Relaxed structures from a DFT study of a Si vacancy near the interface of SiO2 on 4H-SiC(11-20)

They can include metastable forms and reference structures, such as a clean host or a free molecule. Learned potentials proposed many of the starting structures, and made any amorphous part.

A periodic cell (C80H4O57Si105, net moment 2 μB), relaxed in HSE06:
246
Lattice="10.6618 0 0 0 10.0772 0 0.455 0.5969 26.1351" pbc="T T T"
C 2.801 2.072 0.612
C 8.085 2.119 0.564
C 6.365 9.529 0.552
Si 2.754 0.151 0.657
Si 4.559 5.187 0.744
C 4.531 7.074 0.669
Si 8.059 0.211 0.758
Si 0.999 2.633 0.796
Si 6.317 2.736 0.793
C 0.922 4.535 0.819
Si 9.909 5.356 0.842
C 9.998 7.228 0.821
Si 6.305 7.638 0.775
C 1.02 9.513 0.8
C 6.324 4.602 0.86
Si 1.152 7.671 0.96
Si 5.417 0.177 2.043
Si 3.68 2.668 2.2
Si 8.994 2.726 2.169
C 3.666 9.611 2.204
Si 0.052 0.166 2.279
C 5.442 2.045 2.269
C 0.09 2.051 2.288
C 3.678 4.55 2.261
C 9.005 4.622 2.307
Si 1.913 5.163 2.317
Si 3.782 7.712 2.286
Si 8.967 7.775 2.329
C 8.886 9.657 2.323
Si 7.222 5.216 2.363
C 2.025 7.034 2.421
C 7.132 7.126 2.457
C 8.108 2.095 3.748
Si 2.816 0.166 3.751
C 2.786 2.056 3.752
Si 1.001 2.674 3.81
Si 6.336 2.677 3.797
C 6.337 4.535 3.834
C 1.013 4.558 3.837
Si 4.594 5.185 3.793
Si 9.907 5.211 3.831
C 4.828 7.107 3.78
C 9.924 7.111 3.808
C 6.37 7.375 3.806
Si 1.047 7.721 3.847
C 1.025 9.608 3.78
Si 7.965 0.217 3.879
C 7.146 7.105 5.139
C 3.792 9.612 5.246
Si 0.125 0.16 5.313
Si 5.617 0.196 5.267
C 0.118 2.051 5.337
C 5.466 2.071 5.33
Si 3.687 2.678 5.297
Si 9.007 2.687 5.308
C 3.692 4.57 5.323
C 9.013 4.574 5.346
Si 1.925 5.203 5.344
Si 7.231 5.186 5.332
C 1.975 7.102 5.34
Si 3.784 7.723 5.287
Si 8.976 7.729 5.287
C 8.998 9.615 5.323
Si 2.847 0.16 6.81
C 2.802 2.054 6.83
C 4.595 7.093 6.844
C 9.901 7.101 6.826
Si 1.043 7.723 6.849
Si 6.356 7.719 6.786
C 1.052 9.611 6.834
C 6.378 9.603 6.849
Si 8.146 0.161 6.868
C 8.129 2.056 6.85
Si 1.022 2.679 6.863
Si 6.357 2.684 6.863
C 1.028 4.572 6.872
C 6.358 4.571 6.872
Si 4.585 5.2 6.856
Si 9.913 5.205 6.863
C 7.265 7.097 8.332
C 5.466 2.054 8.393
C 10.799 2.059 8.406
Si 3.689 2.678 8.371
Si 9.023 2.683 8.388
C 3.696 4.568 8.388
C 9.031 4.571 8.393
Si 1.922 5.202 8.402
Si 7.258 5.203 8.389
C 1.922 7.098 8.389
Si 3.701 7.719 8.366
Si 9.039 7.724 8.374
C 3.7 9.607 8.366
C 9.043 9.611 8.389
Si 0.157 10.243 8.385
Si 5.473 10.237 8.374
C 2.797 2.052 9.898
C 8.129 2.059 9.923
Si 1.024 2.684 9.948
Si 6.354 2.682 9.933
C 1.039 4.571 9.94
C 6.37 4.572 9.927
Si 4.594 5.198 9.919
Si 9.927 5.203 9.919
C 4.602 7.092 9.886
C 9.933 7.098 9.909
Si 1.042 7.724 9.923
Si 6.378 7.722 9.884
C 1.03 9.616 9.926
C 6.362 9.611 9.91
Si 2.805 10.237 9.906
Si 8.14 10.241 9.916
Si 3.678 2.675 11.427
C 9.044 4.574 11.449
C 1.942 7.099 11.45
C 7.291 7.1 11.419
Si 3.718 7.708 11.416
Si 9.062 7.731 11.446
C 3.692 9.598 11.443
C 9.021 9.617 11.448
Si 5.456 10.246 11.444
C 5.454 2.061 11.473
C 10.782 2.076 11.508
Si 9.012 2.686 11.458
C 3.707 4.558 11.453
Si 1.941 5.205 11.471
Si 7.268 5.203 11.455
Si 10.795 10.254 11.466
C 2.743 2.031 12.904
C 4.663 7.032 12.885
Si 6.396 7.736 12.936
C 8.094 2.043 12.987
Si 6.34 2.683 13.028
C 1.092 4.618 13.042
C 6.389 4.567 13.008
Si 4.609 5.155 12.995
Si 9.961 5.228 12.959
C 9.966 7.11 12.988
Si 1.086 7.741 13
C 1.011 9.617 12.999
C 6.317 9.626 12.976
Si 2.778 10.228 12.977
Si 8.096 10.223 12.977
Si 1.026 2.72 13.059
Si 3.579 2.593 14.424
Si 8.986 2.73 14.433
Si 3.872 7.681 14.382
C 9.046 4.609 14.465
Si 7.295 5.3 14.484
C 2.089 7.206 14.521
C 7.272 7.16 14.487
Si 9.033 7.699 14.511
C 3.726 9.522 14.472
C 8.999 9.554 14.456
Si 10.707 10.216 14.499
C 5.366 2.041 14.554
C 10.729 2.037 14.591
C 3.735 4.496 14.578
Si 2.004 5.326 14.587
Si 5.456 10.22 14.563
H 8.506 9.93 15.36
H 2.885 2.084 15.623
O 4.77 7.268 15.718
O 5.483 2.691 15.85
O 6.441 5.009 15.844
O 0.971 5.058 15.811
O 9.711 6.921 15.834
O 0.572 9.463 15.847
O 3.068 9.481 15.778
O 6.21 9.467 15.816
Si 10.027 5.314 15.897
Si 1.797 8.41 15.947
O 8.458 2.345 15.953
O 0.334 2.431 15.982
Si 5 4.278 15.977
Si 6.303 7.824 15.961
Si 9.684 2.813 16.934
O 9.611 4.432 17.202
O 1.676 7.627 17.342
O 4.375 4.598 17.417
O 6.932 7.504 17.428
O 9.659 2.091 18.342
Si 1.717 7.806 18.942
Si 7.145 8.122 18.925
Si 4.547 4.285 18.983
O 8.591 8.861 19
O 3.285 8.061 19.24
O 5.838 9.051 19.16
O 3.982 2.826 19.291
O 0.607 8.92 19.338
O 6.106 4.33 19.377
O 3.721 10.452 19.637
O 1.385 6.48 19.819
Si 9.303 2.127 19.914
O 3.729 5.336 19.868
Si 4.393 9.035 19.876
Si 9.825 9.211 20.01
O 7.76 2.481 20.176
O 7.168 7.083 20.154
Si 3.297 1.761 20.258
O 1.706 1.995 20.269
O 9.667 0.668 20.451
O 10.166 3.209 20.738
Si 6.865 3.721 20.67
Si 2.454 5.715 20.776
Si 0.987 2.991 21.317
O 1.742 4.412 21.389
O 7.721 4.895 21.356
O 9.759 8.418 21.41
O 4.572 8.665 21.437
Si 7.155 6.379 21.608
O 3.716 1.813 21.812
O 5.795 3.282 21.774
O 3.003 6.618 22.006
O 5.642 6.393 22.194
Si 4.378 7.383 22.402
Si 4.998 2.229 22.679
O 8.088 7.051 22.743
O 1.007 2.329 22.803
Si 9.004 8.376 22.831
O 5.918 0.95 22.952
O 8.041 9.633 23.105
Si 7.194 0.673 23.901
O 4.335 7.889 23.932
O 8.052 2.045 23.988
O 10.107 8.279 24.018
O 4.525 2.888 24.065
O 10.028 3.767 24.082
Si 0.848 3.14 24.189
O 2.216 4.022 24.377
O 7.593 4.583 24.498
Si 8.637 3.315 24.798
Si 3.628 3.655 25.151
O 6.466 10.363 25.312
Si 3.917 8.347 25.412
Si 10.27 8.969 25.465
O 3.812 9.982 25.517
O 4.314 5.077 25.565
Si 7.784 5.798 25.584
O 7.516 7.429 25.636
O 0.944 9.93 25.586
O 9.146 10.123 25.594
O 0.752 2.454 25.657
O 9.392 5.624 25.729
H 6.007 2.879 25.763
O 2.433 7.74 25.766
H 1.891 5.524 26.074

A periodic cell (C80H4O57Si105, charge -1, net moment 3 μB), relaxed in HSE06:
246
Lattice="10.6618 0 0 0 10.0772 0 0.455 0.5969 26.1351" pbc="T T T"
C 8.108 2.116 0.541
Si 2.806 0.151 0.632
C 2.828 2.075 0.592
C 6.413 9.525 0.607
Si 8.118 0.207 0.731
Si 4.577 5.189 0.744
C 4.553 7.076 0.661
C 10.071 7.226 0.75
Si 6.348 7.624 0.664
Si 1.028 2.639 0.785
Si 6.332 2.731 0.785
C 0.933 4.533 0.794
C 6.335 4.594 0.842
Si 9.917 5.361 0.813
C 1.088 9.516 0.754
Si 1.187 7.671 0.898
C 7.358 7.062 2.087
Si 5.454 0.135 2.16
Si 0.135 0.168 2.231
Si 3.703 2.664 2.192
Si 9.027 2.731 2.154
Si 9.044 7.774 2.249
C 3.677 9.616 2.196
C 9.028 9.66 2.233
C 5.46 2.038 2.257
C 0.128 2.052 2.271
C 3.685 4.541 2.251
C 9.03 4.615 2.288
Si 1.919 5.163 2.302
Si 7.246 5.247 2.338
Si 3.747 7.717 2.256
C 1.992 7.033 2.376
C 2.799 2.051 3.746
C 8.147 2.086 3.726
C 6.358 9.76 3.712
Si 2.809 0.158 3.752
Si 8.129 0.178 3.758
Si 1.02 2.677 3.801
Si 6.355 2.664 3.788
C 1.023 4.558 3.829
C 6.35 4.563 3.827
Si 4.584 5.194 3.794
Si 9.914 5.21 3.815
C 4.469 7.036 3.79
C 9.928 7.11 3.788
Si 1.046 7.712 3.83
C 1.035 9.603 3.769
Si 5.47 0.14 5.273
Si 0.137 0.16 5.308
C 0.135 2.05 5.33
C 5.461 2.05 5.326
Si 3.69 2.673 5.297
Si 9.023 2.686 5.29
C 3.689 4.556 5.33
C 9.026 4.565 5.336
Si 1.922 5.2 5.344
Si 7.244 5.2 5.34
Si 3.71 7.719 5.316
Si 9.02 7.731 5.303
C 3.69 9.606 5.299
C 9.02 9.62 5.301
C 1.921 7.095 5.365
C 7.334 7.034 5.456
Si 2.8 0.16 6.833
Si 8.126 0.163 6.831
C 2.794 2.052 6.839
C 8.126 2.058 6.837
Si 6.352 7.724 6.835
C 6.351 9.609 6.834
Si 1.02 2.68 6.861
Si 6.346 2.676 6.853
C 1.024 4.568 6.876
C 6.351 4.558 6.875
Si 4.583 5.197 6.852
Si 9.91 5.208 6.856
C 4.583 7.091 6.855
C 9.924 7.104 6.859
Si 1.03 7.722 6.873
C 1.023 9.61 6.854
C 5.457 2.053 8.397
C 10.786 2.06 8.406
Si 3.681 2.678 8.371
Si 9.011 2.685 8.376
C 3.69 4.567 8.394
C 9.02 4.574 8.391
Si 1.917 5.201 8.4
Si 7.244 5.206 8.388
C 1.922 7.097 8.407
C 7.245 7.1 8.395
Si 3.697 7.716 8.376
Si 9.02 7.722 8.377
C 3.685 9.605 8.379
C 9.013 9.612 8.378
Si 5.461 10.238 8.369
Si 10.788 10.243 8.383
C 2.784 2.052 9.902
C 8.117 2.06 9.92
Si 1.011 2.684 9.943
Si 6.341 2.682 9.93
C 1.027 4.572 9.943
C 6.359 4.57 9.934
Si 4.585 5.199 9.921
Si 9.915 5.205 9.913
C 4.591 7.092 9.905
C 9.922 7.1 9.919
Si 1.03 7.724 9.926
Si 6.365 7.723 9.914
C 1.011 9.617 9.929
C 6.344 9.612 9.917
Si 2.79 10.237 9.909
Si 8.121 10.242 9.907
Si 3.665 2.676 11.426
C 7.281 7.1 11.445
Si 3.703 7.709 11.423
Si 9.05 7.731 11.449
C 9.005 9.618 11.447
Si 5.44 10.248 11.444
C 5.441 2.063 11.477
C 10.769 2.076 11.508
Si 8.999 2.687 11.452
C 3.694 4.558 11.459
C 9.033 4.575 11.451
Si 1.928 5.206 11.47
Si 7.256 5.204 11.457
C 1.929 7.1 11.459
C 3.676 9.599 11.451
Si 10.78 10.254 11.463
C 2.73 2.031 12.907
C 4.65 7.033 12.896
Si 6.383 7.737 12.946
C 8.08 2.044 12.988
Si 6.326 2.684 13.027
C 1.079 4.619 13.045
C 6.377 4.567 13.014
Si 4.596 5.156 12.995
Si 9.948 5.229 12.957
C 9.954 7.111 12.996
Si 1.073 7.742 13.002
C 0.997 9.618 13.002
C 6.302 9.628 12.98
Si 2.763 10.229 12.979
Si 8.081 10.224 12.973
Si 1.012 2.721 13.053
Si 3.566 2.594 14.423
Si 8.973 2.731 14.429
Si 3.859 7.683 14.388
C 9.033 4.611 14.467
Si 7.282 5.302 14.486
C 2.076 7.208 14.526
C 7.26 7.162 14.496
Si 9.02 7.701 14.513
C 3.712 9.524 14.477
C 8.985 9.556 14.456
Si 10.693 10.217 14.497
C 5.353 2.042 14.556
C 10.717 2.038 14.584
C 3.722 4.497 14.58
Si 1.991 5.327 14.586
Si 5.442 10.223 14.563
H 8.491 9.933 15.358
H 2.877 2.086 15.626
O 4.758 7.274 15.728
O 6.428 5.01 15.849
O 0.959 5.063 15.814
O 9.698 6.924 15.839
O 0.558 9.467 15.849
O 3.054 9.483 15.784
O 6.197 9.473 15.819
O 5.475 2.692 15.851
Si 10.015 5.318 15.895
Si 1.782 8.413 15.947
O 8.454 2.345 15.955
O 0.332 2.437 15.972
Si 4.988 4.278 15.975
Si 6.293 7.829 15.961
Si 9.685 2.817 16.926
O 9.603 4.434 17.202
O 1.662 7.628 17.343
O 4.359 4.595 17.415
O 6.937 7.509 17.42
O 9.687 2.091 18.332
Si 1.718 7.815 18.942
Si 7.157 8.131 18.912
Si 4.545 4.291 18.981
O 8.596 8.885 18.984
O 5.848 9.057 19.147
O 3.288 8.075 19.223
O 3.976 2.84 19.305
O 0.61 8.93 19.337
O 6.107 4.328 19.358
O 3.736 10.463 19.622
O 1.394 6.494 19.827
Si 9.321 2.139 19.901
O 3.739 5.356 19.859
Si 4.402 9.043 19.862
Si 9.826 9.227 20.004
O 7.774 2.486 20.137
O 7.191 7.08 20.126
Si 3.308 1.759 20.269
O 1.717 1.988 20.281
O 9.68 0.684 20.445
Si 6.872 3.714 20.648
O 10.182 3.224 20.723
Si 2.468 5.726 20.777
Si 0.997 2.997 21.319
O 7.733 4.886 21.323
O 1.761 4.416 21.376
O 9.744 8.442 21.399
O 4.585 8.667 21.417
Si 7.176 6.373 21.582
O 5.81 3.256 21.746
O 3.74 1.789 21.817
O 3.024 6.626 22.003
O 5.659 6.389 22.152
Si 4.407 7.386 22.391
Si 5.019 2.225 22.686
O 8.121 7.033 22.703
O 1.012 2.339 22.8
Si 9.001 8.378 22.83
O 5.936 0.956 22.997
O 8.007 9.605 23.133
Si 7.222 0.685 23.946
O 4.395 7.899 23.91
O 8.109 2.043 23.951
O 4.541 2.924 24.043
O 10.137 8.292 23.978
O 10.051 3.793 24.079
Si 0.865 3.155 24.19
O 2.236 4.029 24.358
O 7.603 4.567 24.465
Si 8.657 3.319 24.789
Si 3.648 3.671 25.148
O 7.403 7.405 25.427
Si 3.967 8.348 25.396
Si 10.307 8.978 25.431
O 6.495 10.491 25.387
Si 7.76 5.801 25.542
O 3.881 9.986 25.491
O 9.146 10.107 25.539
O 0.772 2.46 25.647
O 4.325 5.095 25.553
O 0.964 9.963 25.55
H 6.026 2.89 25.747
O 9.37 5.66 25.713
O 2.477 7.749 25.707
H 1.913 5.532 26.061

A periodic cell (C80H4O57Si105, charge -1, net moment 1 μB), relaxed in HSE06:
246
Lattice="10.6618 0 0 0 10.0772 0 0.455 0.5969 26.1351" pbc="T T T"
C 8.111 2.118 0.541
Si 2.81 0.151 0.628
C 2.83 2.074 0.591
C 6.419 9.524 0.603
Si 8.122 0.207 0.728
Si 4.582 5.19 0.745
C 4.563 7.077 0.665
Si 6.371 7.618 0.682
Si 1.028 2.639 0.784
Si 6.336 2.735 0.785
C 0.932 4.532 0.795
C 6.337 4.596 0.845
Si 9.915 5.366 0.815
C 10.083 7.227 0.75
C 1.095 9.515 0.752
Si 1.194 7.669 0.895
Si 5.459 0.137 2.148
C 7.351 7.08 2.111
Si 0.136 0.165 2.227
Si 3.704 2.661 2.19
Si 9.027 2.734 2.151
Si 3.747 7.72 2.243
Si 9.024 7.766 2.241
C 3.681 9.616 2.197
C 9.032 9.659 2.229
C 5.461 2.039 2.257
C 0.129 2.05 2.27
C 3.683 4.536 2.25
C 9.029 4.615 2.289
Si 1.918 5.159 2.301
Si 7.251 5.277 2.333
C 1.996 7.029 2.379
Si 2.809 0.156 3.75
C 2.798 2.048 3.746
C 8.146 2.087 3.725
C 6.359 9.772 3.709
Si 8.135 0.178 3.75
Si 1.019 2.674 3.799
Si 6.355 2.668 3.785
C 1.022 4.555 3.83
C 6.349 4.568 3.824
Si 4.577 5.173 3.795
Si 9.912 5.209 3.813
C 4.42 7.019 3.798
C 9.928 7.107 3.784
Si 1.042 7.709 3.827
C 1.036 9.6 3.769
Si 5.468 0.141 5.275
Si 0.136 0.156 5.305
C 0.134 2.046 5.33
C 5.46 2.048 5.325
Si 3.686 2.666 5.298
Si 9.023 2.682 5.288
C 3.683 4.548 5.334
C 9.025 4.561 5.337
Si 1.916 5.194 5.345
Si 7.243 5.189 5.339
Si 3.69 7.72 5.332
Si 9.023 7.729 5.296
C 3.688 9.603 5.301
C 9.018 9.617 5.298
C 1.911 7.09 5.369
C 7.337 7.025 5.47
Si 2.797 0.157 6.836
Si 8.125 0.159 6.829
C 2.791 2.048 6.841
C 8.125 2.054 6.837
Si 6.347 7.723 6.842
C 6.348 9.606 6.834
Si 1.017 2.676 6.861
Si 6.345 2.671 6.854
C 1.02 4.564 6.879
C 6.348 4.553 6.876
Si 4.58 5.19 6.854
Si 9.907 5.204 6.857
C 4.58 7.086 6.857
C 9.918 7.099 6.86
Si 1.023 7.718 6.876
C 1.02 9.606 6.855
C 5.454 2.049 8.398
C 10.783 2.056 8.407
Si 3.678 2.674 8.372
Si 9.008 2.681 8.377
C 3.687 4.563 8.396
C 9.017 4.57 8.393
Si 1.913 5.197 8.402
Si 7.241 5.201 8.39
C 1.919 7.093 8.408
C 7.242 7.095 8.396
Si 3.692 7.713 8.379
Si 9.017 7.718 8.379
C 3.682 9.601 8.38
C 9.01 9.608 8.378
Si 5.458 10.234 8.37
Si 10.786 10.239 8.384
C 2.781 2.049 9.904
C 8.114 2.057 9.921
Si 1.008 2.681 9.944
Si 6.339 2.678 9.931
C 1.025 4.568 9.945
C 6.356 4.567 9.936
Si 4.582 5.194 9.923
Si 9.912 5.201 9.915
C 4.588 7.088 9.907
C 9.918 7.096 9.92
Si 1.027 7.721 9.928
Si 6.362 7.719 9.916
C 1.008 9.613 9.93
C 6.342 9.609 9.918
Si 2.787 10.233 9.911
Si 8.118 10.238 9.908
Si 3.662 2.672 11.428
C 7.278 7.097 11.446
Si 3.7 7.705 11.425
C 9.002 9.615 11.448
Si 5.438 10.244 11.445
C 5.438 2.059 11.478
C 10.766 2.073 11.509
Si 8.996 2.684 11.453
C 3.692 4.554 11.461
C 9.03 4.572 11.452
Si 1.926 5.202 11.471
Si 7.253 5.2 11.458
C 1.926 7.096 11.461
Si 9.047 7.728 11.45
C 3.673 9.595 11.453
Si 10.777 10.251 11.465
C 2.727 2.028 12.909
C 4.647 7.029 12.898
Si 6.38 7.734 12.947
C 8.077 2.041 12.989
Si 6.323 2.68 13.028
C 1.076 4.616 13.046
C 6.374 4.564 13.015
Si 4.594 5.152 12.997
Si 9.946 5.225 12.959
C 9.952 7.107 12.996
Si 1.071 7.738 13.004
C 0.994 9.614 13.003
C 6.3 9.624 12.98
Si 2.76 10.226 12.98
Si 8.079 10.221 12.974
Si 1.01 2.717 13.054
Si 3.563 2.591 14.425
Si 8.971 2.728 14.431
Si 3.857 7.68 14.39
C 9.031 4.608 14.468
Si 7.279 5.298 14.487
C 2.074 7.204 14.527
C 7.257 7.159 14.496
Si 9.017 7.697 14.514
C 3.709 9.521 14.478
C 8.982 9.553 14.456
Si 10.691 10.214 14.498
C 5.35 2.039 14.556
C 10.715 2.035 14.585
C 3.72 4.494 14.582
Si 1.988 5.324 14.587
Si 5.439 10.219 14.564
H 8.489 9.93 15.359
H 2.875 2.083 15.628
O 4.757 7.271 15.729
O 6.426 5.007 15.85
O 0.957 5.06 15.816
O 9.696 6.921 15.839
O 0.555 9.463 15.85
O 3.051 9.48 15.785
O 6.195 9.47 15.819
O 5.473 2.689 15.852
Si 10.013 5.314 15.897
Si 1.78 8.409 15.949
O 8.452 2.342 15.957
O 0.329 2.435 15.972
Si 4.985 4.275 15.977
Si 6.292 7.826 15.963
Si 9.683 2.814 16.928
O 9.6 4.431 17.203
O 1.661 7.625 17.345
O 4.358 4.592 17.416
O 6.938 7.509 17.42
O 9.686 2.088 18.333
Si 1.721 7.815 18.944
Si 7.159 8.132 18.913
Si 4.547 4.289 18.983
O 8.598 8.885 18.984
O 5.849 9.058 19.145
O 3.292 8.073 19.219
O 3.984 2.834 19.305
O 0.613 8.932 19.335
O 6.109 4.33 19.358
O 3.732 10.46 19.624
O 1.396 6.497 19.831
Si 9.322 2.139 19.903
O 3.737 5.351 19.86
Si 4.403 9.042 19.862
Si 9.828 9.227 20.005
O 7.774 2.486 20.137
O 7.193 7.081 20.125
Si 3.311 1.758 20.271
O 1.721 1.993 20.281
O 9.682 0.684 20.446
Si 6.874 3.716 20.647
O 10.184 3.224 20.722
Si 2.469 5.726 20.781
Si 0.998 2.999 21.32
O 7.737 4.887 21.322
O 1.758 4.419 21.381
O 9.75 8.441 21.399
O 4.589 8.665 21.416
Si 7.181 6.374 21.582
O 5.811 3.259 21.746
O 3.744 1.788 21.819
O 3.029 6.626 22.005
O 5.663 6.387 22.15
Si 4.413 7.386 22.392
Si 5.024 2.226 22.687
O 8.126 7.035 22.7
O 1.012 2.339 22.8
Si 9.006 8.379 22.831
O 5.944 0.96 22.995
O 8.016 9.609 23.129
Si 7.229 0.688 23.945
O 8.116 2.047 23.95
O 4.404 7.901 23.91
O 4.545 2.925 24.043
O 10.143 8.292 23.978
O 10.054 3.798 24.081
Si 0.867 3.156 24.19
O 2.239 4.028 24.358
O 7.604 4.57 24.468
Si 8.66 3.324 24.789
Si 3.651 3.672 25.148
O 7.392 7.405 25.417
Si 3.981 8.348 25.397
Si 10.313 8.976 25.433
O 6.503 10.492 25.384
Si 7.759 5.807 25.543
O 0.972 9.961 25.548
O 3.89 9.986 25.492
O 9.155 10.108 25.538
O 0.773 2.458 25.647
O 4.325 5.096 25.555
O 9.37 5.663 25.714
O 2.492 7.747 25.708
H 6.028 2.888 25.75
H 1.913 5.531 26.062

A periodic cell (C80H4O57Si105, charge -2, net moment 2 μB), relaxed in HSE06:
246
Lattice="10.6618 0 0 0 10.0772 0 0.455 0.5969 26.1351" pbc="T T T"
C 8.111 2.11 0.539
Si 2.812 0.146 0.637
C 2.83 2.071 0.595
C 6.418 9.511 0.597
Si 8.12 0.196 0.731
Si 4.583 5.186 0.748
C 4.563 7.07 0.664
C 10.098 7.225 0.747
Si 6.384 7.595 0.659
Si 1.029 2.639 0.795
Si 6.332 2.726 0.786
C 0.929 4.53 0.795
C 6.329 4.579 0.837
Si 9.905 5.368 0.817
C 1.097 9.512 0.755
Si 1.2 7.664 0.898
C 7.367 7.054 2.033
Si 5.459 0.125 2.15
Si 0.134 0.157 2.232
Si 3.708 2.661 2.197
Si 9.027 2.732 2.156
Si 9.004 7.75 2.231
C 3.681 9.609 2.201
C 9.03 9.652 2.229
C 0.129 2.044 2.274
C 5.462 2.029 2.26
C 3.685 4.536 2.254
C 9.03 4.605 2.287
Si 1.918 5.16 2.305
Si 7.251 5.286 2.315
Si 3.759 7.708 2.257
C 1.998 7.029 2.382
C 2.799 2.046 3.75
C 8.148 2.084 3.727
C 6.357 9.789 3.719
Si 2.809 0.152 3.755
Si 8.139 0.175 3.757
Si 1.019 2.674 3.803
Si 6.359 2.677 3.787
C 1.02 4.555 3.832
C 6.357 4.565 3.819
Si 4.595 5.186 3.798
Si 9.904 5.211 3.813
C 4.451 7.026 3.804
C 9.916 7.108 3.786
Si 1.031 7.704 3.831
C 1.035 9.598 3.773
Si 5.471 0.142 5.285
Si 0.13 0.153 5.308
C 0.131 2.047 5.334
C 5.461 2.052 5.33
Si 3.69 2.672 5.299
Si 9.019 2.693 5.288
C 3.686 4.552 5.335
C 9.018 4.567 5.337
Si 1.919 5.2 5.344
Si 7.235 5.246 5.336
Si 3.707 7.713 5.327
Si 8.971 7.711 5.302
C 3.69 9.602 5.306
C 9.017 9.615 5.304
C 1.914 7.094 5.371
C 7.3 7.05 5.446
Si 2.798 0.158 6.835
Si 8.122 0.161 6.827
C 2.792 2.051 6.844
C 8.123 2.059 6.84
Si 9.901 5.216 6.849
Si 6.371 7.706 6.819
C 6.35 9.607 6.844
Si 1.016 2.681 6.859
Si 6.345 2.684 6.851
C 1.019 4.568 6.88
C 6.345 4.559 6.877
Si 4.583 5.197 6.852
C 4.582 7.089 6.868
C 9.924 7.107 6.864
Si 1.021 7.719 6.875
C 1.022 9.61 6.859
C 5.453 2.053 8.402
C 10.782 2.06 8.41
Si 3.679 2.679 8.37
Si 9.006 2.689 8.372
C 3.685 4.566 8.4
C 9.015 4.576 8.394
Si 1.913 5.203 8.398
Si 7.238 5.216 8.383
C 1.922 7.098 8.415
C 7.238 7.105 8.42
Si 3.697 7.715 8.377
Si 9.011 7.719 8.373
C 3.683 9.605 8.385
C 9.009 9.613 8.382
Si 5.461 10.236 8.368
Si 10.784 10.243 8.381
C 2.78 2.053 9.907
C 8.113 2.062 9.924
Si 1.007 2.686 9.941
Si 6.338 2.685 9.928
C 1.022 4.573 9.947
C 6.356 4.572 9.939
Si 4.582 5.2 9.92
Si 9.909 5.208 9.91
C 4.588 7.093 9.915
C 9.918 7.101 9.925
Si 1.026 7.724 9.925
Si 6.363 7.724 9.921
C 1.008 9.618 9.934
C 6.341 9.615 9.926
Si 2.786 10.237 9.908
Si 8.117 10.243 9.904
Si 3.661 2.677 11.426
Si 8.995 2.689 11.45
Si 3.699 7.71 11.424
Si 9.046 7.732 11.449
Si 5.437 10.25 11.445
C 5.436 2.065 11.482
C 10.764 2.078 11.512
C 3.69 4.559 11.464
C 9.029 4.577 11.454
Si 1.924 5.207 11.468
Si 7.251 5.207 11.456
C 1.925 7.101 11.465
C 7.277 7.102 11.459
C 3.672 9.6 11.457
C 9.001 9.62 11.451
Si 10.776 10.255 11.463
C 2.725 2.033 12.911
C 4.646 7.034 12.903
C 8.075 2.046 12.991
Si 6.321 2.686 13.027
C 1.075 4.621 13.048
C 6.372 4.569 13.019
Si 4.592 5.158 12.995
Si 9.944 5.231 12.956
C 9.951 7.113 13.001
Si 1.069 7.743 13.002
Si 6.38 7.739 12.95
C 0.993 9.62 13.006
C 6.298 9.63 12.985
Si 2.76 10.23 12.979
Si 8.078 10.226 12.973
Si 1.008 2.722 13.052
Si 3.561 2.597 14.424
Si 8.969 2.733 14.429
Si 3.856 7.685 14.391
C 9.029 4.614 14.47
Si 7.277 5.304 14.488
C 2.073 7.21 14.53
C 7.256 7.165 14.503
Si 9.016 7.703 14.513
C 3.708 9.527 14.48
C 8.981 9.559 14.459
Si 10.69 10.218 14.497
C 5.348 2.045 14.558
C 10.712 2.04 14.586
C 3.718 4.499 14.584
Si 1.986 5.329 14.585
Si 5.438 10.225 14.563
H 8.488 9.935 15.361
H 2.877 2.091 15.63
O 4.755 7.28 15.735
O 0.956 5.066 15.817
O 9.694 6.927 15.843
O 3.049 9.486 15.788
O 6.192 9.478 15.824
O 5.473 2.694 15.855
O 6.424 5.013 15.853
Si 10.011 5.321 15.895
Si 1.778 8.415 15.946
O 0.553 9.469 15.853
O 8.45 2.349 15.958
O 0.328 2.44 15.975
Si 4.984 4.28 15.974
Si 6.291 7.834 15.963
Si 9.682 2.822 16.927
O 9.601 4.439 17.204
O 1.661 7.63 17.344
O 4.356 4.594 17.416
O 6.939 7.518 17.422
O 9.682 2.098 18.333
Si 1.726 7.819 18.941
Si 7.162 8.136 18.914
Si 4.547 4.289 18.981
O 8.602 8.888 18.989
O 3.297 8.081 19.213
O 5.855 9.066 19.15
O 3.971 2.841 19.308
O 0.618 8.936 19.334
O 6.111 4.318 19.351
O 3.737 10.465 19.619
O 1.405 6.5 19.829
Si 9.325 2.144 19.905
O 3.747 5.36 19.858
Si 4.407 9.047 19.863
Si 9.835 9.23 20.01
O 7.776 2.485 20.145
O 7.192 7.077 20.117
Si 3.311 1.759 20.276
O 1.72 1.988 20.288
O 9.69 0.69 20.442
Si 6.871 3.713 20.65
O 10.189 3.23 20.72
Si 2.478 5.729 20.781
Si 1 2.999 21.326
O 7.735 4.887 21.314
O 1.768 4.417 21.37
O 9.765 8.449 21.403
O 4.587 8.669 21.415
Si 7.184 6.376 21.579
O 5.8 3.264 21.741
O 3.75 1.782 21.82
O 3.034 6.629 22.003
O 5.667 6.396 22.145
Si 4.416 7.392 22.4
Si 5.027 2.226 22.695
O 8.143 7.035 22.68
O 1.013 2.342 22.802
Si 9.014 8.382 22.837
O 5.958 0.966 22.987
O 8.018 9.61 23.117
Si 7.241 0.689 23.948
O 8.13 2.046 23.941
O 4.401 7.91 23.909
O 4.541 2.923 24.043
O 10.15 8.296 23.978
O 10.057 3.797 24.081
Si 0.867 3.157 24.2
O 2.243 4.024 24.352
O 7.607 4.562 24.46
Si 8.661 3.323 24.798
Si 3.65 3.669 25.158
O 7.338 7.383 25.347
Si 3.985 8.346 25.409
Si 10.319 8.972 25.444
O 6.506 10.497 25.378
Si 7.746 5.806 25.54
O 3.894 9.987 25.495
O 9.152 10.1 25.532
O 4.32 5.095 25.552
O 0.97 9.968 25.551
O 0.776 2.459 25.651
O 9.361 5.669 25.71
O 2.493 7.75 25.702
H 6.027 2.867 25.753
H 1.915 5.528 26.066
